Relaxed structures from a DFT study of the coincidence interface of Cu(111) with Al-terminated α-Al2O3(0001)

They can include metastable forms and reference structures, such as a clean host or a free molecule. Learned potentials proposed many of the starting structures, and made any amorphous part.

A slab (Al32Cu95O48), relaxed in r2SCAN with the first 175 atoms held:
175
Lattice="8.8491 2.1896 0 -6.3208 6.5688 0 0 0 32.6243" pbc="T T F"
Cu 7.565 2.936 5.007
Cu 2.511 7.316 5.007
Cu 1.246 0.749 5.007
Cu -2.547 2.937 5.008
Cu -0.018 2.937 5.004
Cu 2.509 2.936 5.006
Cu 5.039 2.937 5.006
Cu -3.811 5.127 5.004
Cu -1.283 5.127 5.006
Cu 1.246 5.127 5.008
Cu 3.774 5.127 5.006
Cu -2.547 7.316 5.008
Cu -0.019 7.317 5.004
Cu 1.247 2.207 7.047
Cu 3.774 2.206 7.048
Cu 6.302 2.207 7.047
Cu 8.831 2.206 7.046
Cu -2.546 4.397 7.046
Cu -0.019 4.396 7.046
Cu 2.51 4.397 7.048
Cu 5.04 4.396 7.048
Cu -1.281 6.585 7.046
Cu 3.775 6.585 7.047
Cu -1.282 2.206 7.05
Cu -3.811 6.586 7.05
Cu 1.247 6.586 7.05
Cu -0.015 1.474 9.106
Cu 2.51 1.476 9.108
Cu 5.039 1.474 9.104
Cu -1.283 3.666 9.103
Cu 1.246 3.666 9.105
Cu 3.776 3.665 9.103
Cu 6.304 3.663 9.108
Cu -5.076 5.854 9.106
Cu -2.544 5.856 9.104
Cu -0.017 5.853 9.104
Cu 2.513 5.856 9.108
Cu 5.041 5.855 9.104
Cu 1.248 8.047 9.106
Cu 1.249 0.741 11.173
Cu -2.542 2.931 11.168
Cu -0.018 2.931 11.163
Cu 2.511 2.938 11.166
Cu 5.038 2.93 11.165
Cu 7.572 2.936 11.173
Cu -3.809 5.127 11.163
Cu -1.28 5.123 11.163
Cu 1.25 5.126 11.169
Cu 3.781 5.123 11.165
Cu -2.547 7.312 11.169
Cu -0.012 7.311 11.163
Cu 2.509 7.314 11.173
Cu -1.279 2.201 13.248
Cu 1.247 2.201 13.223
Cu 3.762 2.202 13.228
Cu 6.309 2.199 13.223
Cu 8.834 2.202 13.238
Cu -2.545 4.396 13.216
Cu -0.016 4.387 13.216
Cu 2.524 4.405 13.227
Cu 5.05 4.376 13.226
Cu -3.807 6.583 13.248
Cu -1.273 6.581 13.216
Cu 1.252 6.58 13.249
Cu 3.779 6.584 13.223
Cu 5.013 1.479 15.248
Cu 1.278 3.683 15.247
Cu 5.051 5.814 15.246
Cu -0.005 1.46 15.301
Cu 2.492 1.465 15.337
Cu 6.326 3.642 15.332
Cu -1.307 3.676 15.286
Cu 3.78 3.658 15.278
Cu -5.082 5.849 15.3
Cu -0.011 5.815 15.287
Cu -2.513 5.868 15.284
Cu 2.525 5.872 15.335
Cu 1.256 8.048 15.302
Cu 0.052 2.998 17.198
Cu -3.776 5.027 17.195
Cu -0.101 7.324 17.206
Cu 5.036 2.892 17.342
Cu 2.495 2.958 17.352
Cu 3.82 5.119 17.351
Cu 1.227 0.722 17.473
Cu -2.527 2.903 17.459
Cu 7.603 2.908 17.46
Cu -1.278 5.119 17.454
Cu 1.27 5.134 17.453
Cu -2.562 7.313 17.456
Cu 2.521 7.336 17.464
Cu -0.824 2.418 19.211
Cu 3.799 3.643 19.232
Cu -3.791 6.066 19.21
Cu 0.841 6.818 19.213
Al 1.268 4.345 19.983
Al 5.68 5.48 19.986
Al -6.311 6.558 19.98
Al -1.863 7.66 19.984
O 3.39 2.254 20.736
O 0.769 2.847 20.698
O -1.623 3.6 20.74
O 5.208 3.974 20.736
O -4.216 4.472 20.697
O 2.808 4.689 20.736
O 0.228 5.528 20.74
O -2.367 6.167 20.739
O -0.317 7.976 20.698
O -1.044 1.145 20.757
O -4.783 6.893 20.758
O 2.064 7.257 20.757
Al 1.903 1.827 21.653
Al 6.322 2.899 21.653
Al -1.254 5.098 21.652
Al 3.183 6.19 21.652
Al -0.625 2.543 21.985
Al 3.803 3.639 21.99
Al -3.781 5.831 21.985
Al 0.644 6.92 21.986
O 2.884 0.793 22.935
O 0.529 1.483 22.936
O 7.306 1.88 22.936
O 4.954 2.569 22.93
O 2.302 3.176 22.93
O -0.275 4.072 22.931
O 6.727 4.265 22.936
O -2.632 4.763 22.931
O 4.153 5.169 22.93
O 1.798 5.857 22.936
O -0.855 6.458 22.931
O 3.574 7.551 22.936
Al -3.148 3.273 23.826
Al 1.274 4.37 23.826
Al -6.31 6.557 23.823
Al -1.887 7.651 23.826
Al 1.906 1.812 24.251
Al 6.333 2.907 24.251
Al -1.253 5.097 24.25
Al 3.171 6.193 24.251
O -0.975 1.02 25.156
O 3.449 2.116 25.154
O 0.875 2.998 25.155
O -1.762 3.611 25.154
O 5.298 4.092 25.155
O -4.135 4.304 25.155
O 2.663 4.706 25.155
O 0.288 5.4 25.155
O -2.286 6.282 25.154
O -4.923 6.895 25.155
O 2.138 7.377 25.156
O -0.499 7.99 25.156
Al -0.621 2.543 26.176
Al 3.803 3.637 26.177
Al -3.782 5.827 26.176
Al 0.643 6.922 26.176
Al -3.15 3.272 26.411
Al 1.275 4.367 26.411
Al -6.31 6.557 26.411
Al -1.885 7.652 26.411
O 0.309 1.454 27.364
O -2.029 2.282 27.363
O 4.733 2.549 27.364
O 2.396 3.376 27.363
O -0.143 3.892 27.363
O -2.851 4.738 27.363
O 4.281 4.987 27.364
O -5.189 5.566 27.363
O 1.573 5.833 27.363
O -0.765 6.66 27.363
O -3.304 7.177 27.362
O 1.121 8.271 27.364
Al 1.907 1.813 27.631
Al 6.332 2.908 27.629
Al -1.253 5.097 27.63
Al 3.171 6.192 27.631

A slab (Al32Cu95O48), relaxed in r2SCAN with the first 175 atoms held:
175
Lattice="8.8491 2.1896 0 -6.3208 6.5688 0 0 0 32.6248" pbc="T T F"
Cu 7.601 2.201 5.002
Cu 2.547 6.58 5.001
Cu 0.017 2.201 4.999
Cu 2.544 2.2 5.001
Cu 5.074 2.201 5.002
Cu -3.776 4.39 5
Cu -1.248 4.392 5.001
Cu 1.281 4.39 5.003
Cu 3.809 4.39 4.999
Cu 6.338 4.39 5.002
Cu -5.04 6.581 5
Cu -2.511 6.58 5
Cu 0.017 6.58 4.999
Cu -1.248 1.47 7.045
Cu 1.28 1.471 7.041
Cu 3.808 1.47 7.041
Cu -2.511 3.662 7.041
Cu 0.016 3.661 7.043
Cu 2.545 3.66 7.043
Cu 5.075 3.661 7.045
Cu 3.809 5.849 7.041
Cu -3.776 5.85 7.046
Cu -1.247 5.851 7.041
Cu 1.282 5.851 7.043
Cu 0.016 8.041 7.045
Cu 2.546 8.039 7.041
Cu 0.018 0.739 9.101
Cu 2.543 0.743 9.101
Cu -1.25 2.931 9.099
Cu 1.28 2.93 9.099
Cu 3.81 2.929 9.099
Cu 6.338 2.931 9.107
Cu -2.509 5.121 9.101
Cu 0.017 5.122 9.099
Cu 2.546 5.12 9.099
Cu 5.075 5.122 9.101
Cu -1.25 7.31 9.101
Cu 1.282 7.312 9.099
Cu 3.809 7.307 9.101
Cu 0.012 2.198 11.157
Cu 2.543 2.204 11.16
Cu 5.072 2.2 11.17
Cu 7.603 2.2 11.17
Cu -3.772 4.395 11.165
Cu -1.244 4.391 11.16
Cu 1.281 4.39 11.158
Cu 3.814 4.388 11.157
Cu 6.337 4.392 11.17
Cu -5.038 6.574 11.165
Cu -2.518 6.581 11.165
Cu 0.016 6.586 11.157
Cu 2.544 6.577 11.16
Cu -1.255 1.466 13.239
Cu 1.277 1.466 13.211
Cu 3.794 1.474 13.223
Cu -2.502 3.673 13.223
Cu 0.02 3.651 13.217
Cu 2.552 3.668 13.217
Cu 5.081 3.657 13.239
Cu 3.815 5.849 13.211
Cu -1.25 5.856 13.211
Cu 1.271 5.852 13.217
Cu 0.016 8.049 13.239
Cu 2.551 8.025 13.223
Cu -3.776 5.85 13.259
Cu 0.015 0.702 15.254
Cu 2.518 0.754 15.321
Cu -1.256 2.925 15.281
Cu 1.317 2.941 15.265
Cu 3.819 2.926 15.281
Cu -2.487 5.138 15.321
Cu 0.007 5.084 15.265
Cu 2.518 5.147 15.265
Cu 5.108 5.138 15.254
Cu -1.28 7.331 15.254
Cu 1.281 7.321 15.281
Cu 3.812 7.28 15.321
Cu 6.338 2.931 15.383
Cu 0.084 2.142 17.182
Cu 3.827 4.478 17.182
Cu -0.068 6.551 17.182
Cu 2.578 2.238 17.42
Cu -1.231 4.344 17.42
Cu -3.743 4.369 17.38
Cu -5.075 6.563 17.38
Cu -2.509 6.619 17.38
Cu 2.497 6.59 17.42
Cu 5.064 2.182 17.486
Cu 7.623 2.202 17.486
Cu 1.281 4.39 17.466
Cu 6.327 4.408 17.486
Cu -0.754 2.687 19.216
Cu 3.773 3.48 19.216
Cu -3.776 5.85 19.241
Cu 0.823 7.004 19.216
Al 0.019 0.033 19.98
Al -3.164 3.287 19.98
Al 1.281 4.39 20.013
Al -1.862 7.662 19.98
O -1.04 1.197 20.723
O 0.781 2.889 20.729
O 5.207 3.978 20.723
O -4.199 4.466 20.735
O 2.832 4.709 20.729
O 0.23 5.574 20.729
O -2.365 6.175 20.735
O -4.762 6.909 20.735
O -0.325 7.997 20.723
O 3.397 2.249 20.763
O -1.632 3.629 20.763
O 2.078 7.294 20.763
Al 6.338 2.931 21.645
Al 1.903 1.837 21.66
Al -1.242 5.128 21.66
Al 3.181 6.206 21.66
Al -0.619 2.566 21.991
Al 3.811 3.657 21.991
Al -3.776 5.85 21.997
Al 0.651 6.948 21.991
O 2.888 0.81 22.943
O 0.533 1.5 22.937
O 7.316 1.909 22.935
O 4.963 2.594 22.935
O 2.309 3.195 22.937
O -0.268 4.097 22.937
O 6.733 4.289 22.935
O -2.623 4.789 22.943
O 4.158 5.188 22.937
O 1.802 5.879 22.937
O -0.848 6.483 22.937
O 3.578 7.572 22.943
Al 0.016 0.01 23.83
Al 4.44 1.107 23.83
Al -3.142 3.296 23.83
Al 1.281 4.39 23.831
Al 1.913 1.835 24.258
Al 6.338 2.931 24.252
Al -1.248 5.121 24.258
Al 3.178 6.215 24.258
O 1.403 0.349 25.162
O -0.97 1.043 25.16
O 5.828 1.445 25.16
O 3.455 2.139 25.16
O 0.88 3.02 25.16
O -1.756 3.634 25.16
O 5.305 4.115 25.16
O -4.13 4.327 25.162
O 2.668 4.728 25.16
O 0.295 5.423 25.16
O -2.28 6.305 25.162
O 2.144 7.399 25.16
Al -0.615 2.565 26.182
Al 3.81 3.661 26.182
Al -3.776 5.85 26.183
Al 0.649 6.945 26.182
Al 0.017 0.011 26.416
Al 4.442 1.106 26.416
Al -3.144 3.295 26.416
Al 1.281 4.39 26.416
O 0.314 1.477 27.368
O -2.023 2.305 27.369
O 4.739 2.572 27.369
O 2.401 3.399 27.368
O -0.138 3.916 27.368
O -2.846 4.761 27.369
O 4.287 5.01 27.368
O -5.184 5.589 27.369
O 1.579 5.856 27.368
O -0.759 6.684 27.368
O -3.297 7.2 27.369
O 1.127 8.295 27.369
Al 1.913 1.836 27.636
Al 6.338 2.931 27.634
Al -1.247 5.121 27.636
Al 3.177 6.215 27.636

A slab (Al32Cu94O48), relaxed in r2SCAN with the first 174 atoms held:
174
Lattice="8.8491 2.1896 0 -6.3208 6.5688 0 0 0 32.5965" pbc="T T F"
Cu -1.269 2.186 5.011
Cu -2.533 4.375 5.014
Cu 1.26 2.185 5.011
Cu 3.786 2.185 5.009
Cu 6.315 2.186 5.011
Cu -0.006 4.375 5.014
Cu 2.523 4.376 5.009
Cu 5.052 4.375 5.009
Cu -3.798 6.564 5.011
Cu -1.269 6.564 5.014
Cu 1.258 6.565 5.011
Cu 3.786 6.564 5.011
Cu 2.523 8.754 5.008
Cu 2.524 1.455 7.049
Cu 6.315 3.646 7.049
Cu 2.522 5.834 7.049
Cu -0.005 1.455 7.052
Cu 5.052 1.457 7.053
Cu -1.268 3.646 7.056
Cu 1.26 3.644 7.053
Cu 3.787 3.645 7.051
Cu -5.062 5.834 7.052
Cu -2.534 5.833 7.056
Cu -0.007 5.835 7.056
Cu 5.05 5.834 7.053
Cu 1.259 8.025 7.052
Cu 1.262 0.726 9.106
Cu -2.533 2.916 9.108
Cu -0.004 2.915 9.111
Cu 2.524 2.912 9.107
Cu 5.053 2.917 9.107
Cu 7.577 2.918 9.106
Cu -3.799 5.103 9.111
Cu -1.27 5.105 9.118
Cu 1.257 5.104 9.108
Cu 3.784 5.105 9.107
Cu -2.533 7.293 9.108
Cu -0.006 7.296 9.111
Cu 2.522 7.291 9.106
Cu -1.269 2.191 11.171
Cu 1.263 2.184 11.171
Cu 3.792 2.185 11.166
Cu 6.314 2.19 11.171
Cu -2.536 4.374 11.179
Cu -0.003 4.374 11.179
Cu 2.52 4.371 11.166
Cu 5.049 4.38 11.166
Cu -3.793 6.561 11.171
Cu -1.269 6.567 11.179
Cu 1.253 6.562 11.171
Cu 3.784 6.561 11.171
Cu 2.523 8.754 11.154
Cu -0.005 1.454 13.216
Cu 2.536 1.452 13.224
Cu 5.058 1.464 13.241
Cu 1.263 3.635 13.241
Cu 3.787 3.645 13.229
Cu -1.271 3.655 13.249
Cu 6.311 3.658 13.224
Cu -5.063 5.835 13.216
Cu -2.525 5.831 13.249
Cu -0.013 5.829 13.249
Cu 2.514 5.825 13.224
Cu 5.041 5.836 13.241
Cu 1.26 8.025 13.216
Cu 1.266 0.729 15.263
Cu -2.554 2.937 15.287
Cu -0.015 2.912 15.283
Cu 2.545 2.9 15.302
Cu 5.053 2.942 15.302
Cu 7.573 2.92 15.263
Cu -3.796 5.114 15.283
Cu 1.249 5.076 15.287
Cu 3.763 5.093 15.302
Cu -2.505 7.3 15.287
Cu 0.002 7.288 15.283
Cu 2.522 7.286 15.263
Cu -1.27 5.105 15.398
Cu -1.341 2.218 17.295
Cu 1.29 2.2 17.307
Cu 6.287 2.204 17.307
Cu 1.266 6.486 17.295
Cu 3.785 6.53 17.307
Cu -3.734 6.61 17.295
Cu 2.523 8.754 17.313
Cu 3.821 2.18 17.409
Cu 2.501 4.348 17.409
Cu 5.039 4.407 17.409
Cu 0.019 4.336 17.458
Cu -2.579 4.373 17.458
Cu -1.248 6.605 17.458
Cu -0.017 1.617 19.157
Cu -4.916 5.764 19.157
Cu 1.125 7.933 19.157
Al -3.169 3.301 19.885
Al 1.242 4.362 19.885
Al -1.882 7.651 19.885
O 3.397 2.233 20.654
O 0.771 2.838 20.655
O -1.654 3.613 20.676
O 5.205 4.014 20.654
O -4.253 4.471 20.655
O 2.759 4.689 20.654
O 0.215 5.518 20.676
O -2.37 6.183 20.676
O -0.327 8.005 20.655
O -1.052 1.137 20.794
O -4.815 6.9 20.794
O 2.058 7.277 20.794
Al -1.27 5.105 21.53
Al 1.968 1.865 21.57
Al 6.238 2.959 21.57
Al 3.155 6.111 21.57
Al 2.523 8.754 21.611
Al 3.787 3.645 21.76
Al -0.687 2.622 21.86
Al -3.711 5.842 21.86
Al 0.589 6.85 21.86
O 2.865 0.792 22.915
O 0.454 1.403 22.868
O 7.395 1.879 22.868
O 4.954 2.586 22.868
O 2.287 3.164 22.868
O -0.296 4.071 22.884
O 6.718 4.273 22.915
O -2.651 4.778 22.884
O 4.121 5.185 22.868
O 1.778 5.87 22.915
O -0.862 6.465 22.884
O 3.513 7.653 22.868
Al 1.255 4.361 23.752
Al 5.673 5.48 23.752
Al -1.887 7.663 23.752
Al 2.523 8.754 24.031
Al 1.925 1.818 24.192
Al 6.3 2.946 24.192
Al -1.27 5.105 24.178
Al 3.136 6.171 24.192
O 3.449 2.126 25.106
O 0.854 2.98 25.095
O -1.781 3.621 25.111
O 5.272 4.112 25.106
O 2.64 4.697 25.106
O 0.271 5.403 25.111
O -2.298 6.29 25.111
O 4.678 6.518 25.095
O -0.491 8.006 25.095
O 1.379 0.362 25.182
O 7.834 3.201 25.182
O 2.148 7.372 25.182
Al -0.638 2.559 26.145
Al 3.787 3.645 26.123
Al -3.79 5.83 26.145
Al 0.619 6.924 26.145
Al 1.259 4.374 26.347
Al 5.683 5.47 26.347
Al -1.901 7.659 26.347
Al 2.523 8.754 26.509
O -2.05 2.294 27.321
O 4.711 2.554 27.309
O 2.38 3.39 27.309
O -0.154 3.903 27.312
O -2.868 4.74 27.312
O 4.27 4.991 27.309
O 1.555 5.834 27.321
O -0.787 6.671 27.312
O -3.314 7.186 27.321
O 0.295 1.482 27.386
O -5.189 5.561 27.386
O 1.086 8.271 27.386
Al 1.908 1.829 27.6
Al 6.3 2.926 27.6
Al -1.27 5.105 27.565
Al 3.154 6.18 27.6

A slab (Al32Cu95O48), relaxed in r2SCAN with the first 175 atoms held:
175
Lattice="8.8491 2.1896 0 -6.3208 6.5688 0 0 0 32.6603" pbc="T T F"
Cu 6.314 2.191 5.006
Cu 1.257 6.569 5.004
Cu -1.271 2.19 5.004
Cu 1.258 2.19 5.006
Cu 3.785 2.19 5.003
Cu 8.842 2.19 5.006
Cu -2.535 4.38 5.007
Cu -0.007 4.38 5.007
Cu 2.522 4.38 5.003
Cu 5.05 4.379 5.003
Cu -3.799 6.569 5.004
Cu -1.271 6.569 5.007
Cu 3.785 6.569 5.006
Cu -0.007 1.461 7.048
Cu 2.522 1.459 7.044
Cu 5.049 1.461 7.046
Cu 1.258 3.65 7.046
Cu 3.785 3.65 7.047
Cu -1.27 3.651 7.049
Cu 6.314 3.65 7.044
Cu -5.063 5.839 7.048
Cu -2.535 5.837 7.049
Cu -0.009 5.84 7.049
Cu 2.521 5.839 7.044
Cu 5.049 5.839 7.046
Cu 1.257 8.028 7.048
Cu 1.259 0.73 9.104
Cu -2.534 2.921 9.103
Cu -0.005 2.922 9.106
Cu 2.521 2.917 9.102
Cu 5.052 2.921 9.102
Cu 7.577 2.921 9.104
Cu -3.799 5.107 9.106
Cu -1.271 5.109 9.112
Cu 1.256 5.11 9.103
Cu 3.783 5.111 9.102
Cu -2.535 7.298 9.103
Cu -0.01 7.3 9.106
Cu 2.52 7.297 9.104
Cu -1.268 2.196 11.166
Cu 1.26 2.19 11.166
Cu 3.789 2.189 11.159
Cu 6.313 2.192 11.166
Cu 8.842 2.19 11.158
Cu -2.534 4.378 11.175
Cu -0.006 4.381 11.175
Cu 2.519 4.377 11.159
Cu 5.048 4.383 11.159
Cu -3.796 6.563 11.166
Cu -1.273 6.569 11.175
Cu 1.25 6.569 11.166
Cu 3.784 6.567 11.166
Cu -0.006 1.461 13.221
Cu 2.532 1.454 13.215
Cu 5.053 1.467 13.231
Cu 1.262 3.643 13.231
Cu 3.785 3.65 13.219
Cu -1.268 3.659 13.25
Cu 6.314 3.662 13.215
Cu -5.064 5.838 13.221
Cu -2.529 5.832 13.25
Cu -0.017 5.838 13.25
Cu 2.511 5.833 13.215
Cu 5.042 5.839 13.231
Cu 1.256 8.03 13.221
Cu 1.267 0.731 15.267
Cu -2.551 2.942 15.283
Cu -0.003 2.922 15.287
Cu 2.541 2.9 15.286
Cu 5.057 2.946 15.286
Cu 7.572 2.928 15.267
Cu -3.8 5.105 15.287
Cu 1.246 5.085 15.283
Cu 3.759 5.102 15.286
Cu -2.508 7.301 15.283
Cu -0.011 7.302 15.287
Cu 2.517 7.29 15.267
Cu -1.271 5.109 15.393
Cu -1.327 2.234 17.292
Cu 1.286 2.192 17.321
Cu 6.297 2.214 17.321
Cu 8.842 2.19 17.32
Cu 1.247 6.499 17.292
Cu 3.773 6.543 17.321
Cu -3.734 6.595 17.292
Cu 3.833 2.149 17.377
Cu 2.462 4.359 17.377
Cu 5.062 4.441 17.377
Cu 0.002 4.344 17.476
Cu -2.57 4.389 17.476
Cu -1.245 6.594 17.476
Cu -0.048 1.614 19.172
Cu 3.785 3.65 19.206
Cu -4.91 5.798 19.172
Cu 1.145 7.916 19.172
Al -3.141 3.349 19.895
Al 1.188 4.37 19.895
Al -1.861 7.609 19.895
O 3.435 2.24 20.739
O 0.776 2.848 20.719
O 5.181 4.051 20.739
O -4.253 4.468 20.719
O 2.74 4.658 20.739
O -0.336 8.013 20.719
O -1.657 3.62 20.754
O 0.212 5.52 20.754
O -2.369 6.188 20.754
O -1.059 1.149 20.854
O -4.807 6.906 20.854
O 2.053 7.274 20.854
Al 1.961 1.871 21.625
Al 6.238 2.959 21.625
Al -1.271 5.109 21.606
Al 3.157 6.119 21.625
Al 8.842 2.19 21.65
Al -0.685 2.626 21.916
Al -3.715 5.843 21.916
Al 0.586 6.859 21.916
Al 3.785 3.65 21.955
O 0.454 1.409 22.928
O 7.392 1.885 22.928
O 4.955 2.589 22.949
O 2.282 3.167 22.949
O 4.119 5.193 22.949
O 3.511 7.655 22.928
O 2.867 0.805 22.976
O -0.3 4.071 22.959
O 6.709 4.277 22.976
O -2.656 4.787 22.959
O 1.781 5.868 22.976
O -0.858 6.469 22.959
Al -3.169 3.3 23.826
Al 1.244 4.37 23.826
Al -1.889 7.658 23.826
Al 8.842 2.19 24.083
Al -1.271 5.109 24.246
Al 1.921 1.818 24.26
Al 6.304 2.951 24.26
Al 3.131 6.181 24.26
O 1.377 0.362 25.243
O 5.828 1.443 25.165
O 3.446 2.13 25.175
O 0.853 2.984 25.165
O 7.836 3.208 25.243
O -1.783 3.626 25.181
O 5.272 4.116 25.175
O 2.639 4.704 25.175
O 0.269 5.407 25.181
O -2.299 6.294 25.181
O 4.675 6.522 25.165
O 2.143 7.379 25.243
Al -0.639 2.564 26.213
Al 3.785 3.65 26.192
Al -3.792 5.835 26.213
Al 0.617 6.93 26.213
Al 4.418 1.096 26.418
Al 1.258 4.378 26.418
Al 5.68 5.475 26.418
Al 8.842 2.19 26.566
O 0.293 1.485 27.449
O -2.051 2.298 27.389
O 4.71 2.559 27.38
O 2.378 3.395 27.38
O -0.156 3.908 27.382
O -2.87 4.744 27.382
O 4.268 4.996 27.38
O -5.192 5.567 27.449
O 1.553 5.84 27.389
O -0.788 6.676 27.382
O -3.317 7.19 27.389
O 1.085 8.276 27.449
Al -1.271 5.109 27.634
Al 1.905 1.833 27.667
Al 6.299 2.93 27.667
Al 3.152 6.186 27.667

A slab (Al32Cu94O48), relaxed in r2SCAN with the first 174 atoms held:
174
Lattice="8.8491 2.1896 0 -6.3208 6.5688 0 0 0 32.598" pbc="T T F"
Cu -1.355 1.623 5.011
Cu -2.619 3.812 5.015
Cu 1.175 1.623 5.012
Cu 3.701 1.621 5.011
Cu 6.23 1.623 5.009
Cu -0.092 3.812 5.014
Cu 2.437 3.812 5.009
Cu 4.967 3.812 5.009
Cu -3.883 6.001 5.011
Cu -1.355 6.001 5.012
Cu 1.172 6.001 5.01
Cu 3.7 6.001 5.013
Cu 2.437 8.19 5.008
Cu 6.229 3.083 7.047
Cu 2.436 5.272 7.05
Cu -0.09 0.892 7.051
Cu 2.438 0.893 7.052
Cu -1.354 3.083 7.057
Cu 1.175 3.082 7.053
Cu 3.701 3.082 7.052
Cu -2.62 5.272 7.055
Cu -0.092 5.271 7.054
Cu 4.964 5.271 7.053
Cu -1.354 7.461 7.051
Cu 1.173 7.462 7.051
Cu 3.701 7.461 7.051
Cu -0.088 2.353 9.109
Cu 2.438 2.351 9.112
Cu 4.967 2.354 9.105
Cu 7.492 2.356 9.104
Cu -3.885 4.541 9.111
Cu -1.356 4.542 9.117
Cu 1.172 4.541 9.11
Cu 3.697 4.544 9.109
Cu 6.229 4.542 9.108
Cu -5.145 6.733 9.107
Cu -2.618 6.733 9.11
Cu -0.091 6.73 9.109
Cu 2.437 6.73 9.107
Cu -1.353 1.631 11.167
Cu 1.178 1.625 11.174
Cu 3.708 1.627 11.173
Cu 6.232 1.623 11.162
Cu -2.623 3.81 11.178
Cu -0.092 3.81 11.178
Cu 2.433 3.81 11.176
Cu 4.96 3.816 11.164
Cu -3.879 6.003 11.169
Cu -1.354 6.006 11.178
Cu 1.171 5.997 11.172
Cu 3.696 6.002 11.174
Cu 2.438 8.194 11.158
Cu -0.089 0.896 13.22
Cu 2.451 0.899 13.228
Cu 3.694 3.092 13.247
Cu 6.225 3.092 13.202
Cu -2.613 5.271 13.238
Cu -0.097 5.266 13.242
Cu 2.431 5.264 13.243
Cu 4.949 5.269 13.237
Cu -1.34 7.473 13.237
Cu 1.178 7.455 13.214
Cu 3.703 7.466 13.218
Cu -1.358 3.091 13.253
Cu 1.172 3.078 13.25
Cu 7.472 2.344 15.235
Cu -0.094 2.348 15.3
Cu 2.44 2.349 15.326
Cu 4.955 2.393 15.286
Cu -3.879 4.534 15.277
Cu 1.165 4.532 15.303
Cu 6.202 4.549 15.269
Cu -5.136 6.738 15.259
Cu -2.574 6.746 15.267
Cu -0.073 6.715 15.286
Cu 2.45 6.723 15.281
Cu -1.356 4.548 15.371
Cu 3.677 4.556 15.357
Cu -1.44 1.594 17.247
Cu -3.783 6.022 17.232
Cu 6.145 1.637 17.282
Cu 2.405 8.216 17.267
Cu 1.184 1.572 17.371
Cu 3.715 1.626 17.391
Cu -2.618 3.784 17.426
Cu -0.049 3.8 17.432
Cu 2.414 3.808 17.426
Cu 4.928 3.851 17.428
Cu -1.321 6.031 17.443
Cu 1.205 5.953 17.366
Cu 3.738 6.049 17.448
Cu 1.038 7.559 19.142
Cu -0.323 2.152 19.176
Cu -5.031 5.664 19.154
Al 4.434 1.098 19.879
Al -3.184 3.308 19.889
Al 1.26 4.39 19.882
O 3.396 2.248 20.654
O 0.774 2.895 20.704
O -1.65 3.617 20.673
O 5.2 4.019 20.653
O -4.25 4.473 20.672
O 2.767 4.708 20.669
O 0.222 5.542 20.675
O -2.361 6.189 20.66
O -0.329 8.006 20.652
O -1.052 1.174 20.774
O -4.808 6.907 20.759
O 2.064 7.281 20.797
Al -1.266 5.119 21.528
Al -0.003 0.026 21.559
Al 1.963 1.869 21.554
Al 6.246 2.967 21.553
Al 3.161 6.125 21.596
Al 3.787 3.652 21.769
Al -3.712 5.858 21.84
Al -0.687 2.631 21.897
Al 0.591 6.869 21.881
O 7.396 1.897 22.847
O 2.865 0.802 22.905
O 0.455 1.413 22.856
O 4.958 2.595 22.863
O 2.288 3.172 22.872
O -0.298 4.091 22.893
O 6.714 4.287 22.919
O -2.651 4.791 22.876
O 4.12 5.191 22.882
O 1.776 5.882 22.925
O -0.863 6.477 22.886
O 3.512 7.663 22.854
Al 4.43 1.108 23.748
Al -3.177 3.308 23.755
Al 1.257 4.369 23.757
Al -0.004 0.003 24.008
Al 1.926 1.828 24.186
Al 6.297 2.96 24.188
Al -1.27 5.12 24.179
Al 3.136 6.181 24.201
O 5.83 1.449 25.09
O 3.449 2.137 25.103
O 0.854 2.991 25.093
O -1.783 3.635 25.111
O 5.272 4.123 25.109
O -4.171 4.341 25.096
O 2.64 4.709 25.112
O 0.27 5.414 25.115
O -2.3 6.302 25.109
O 1.379 0.371 25.169
O 7.836 3.214 25.168
O 2.145 7.385 25.172
Al -0.639 2.57 26.14
Al 3.787 3.656 26.125
Al -3.791 5.844 26.142
Al 0.619 6.936 26.143
Al 4.42 1.103 26.344
Al -3.167 3.293 26.349
Al 1.258 4.385 26.351
Al -0.006 0.008 26.492
O -2.049 2.305 27.318
O 4.711 2.564 27.309
O 2.379 3.401 27.311
O -0.156 3.913 27.312
O -2.869 4.753 27.312
O 4.269 5.004 27.312
O 1.555 5.848 27.322
O -0.787 6.684 27.31
O -3.315 7.198 27.317
O 0.293 1.492 27.375
O -5.192 5.575 27.376
O 1.087 8.284 27.376
Al 1.905 1.839 27.596
Al 6.3 2.936 27.595
Al -1.27 5.117 27.563
Al 3.153 6.195 27.601
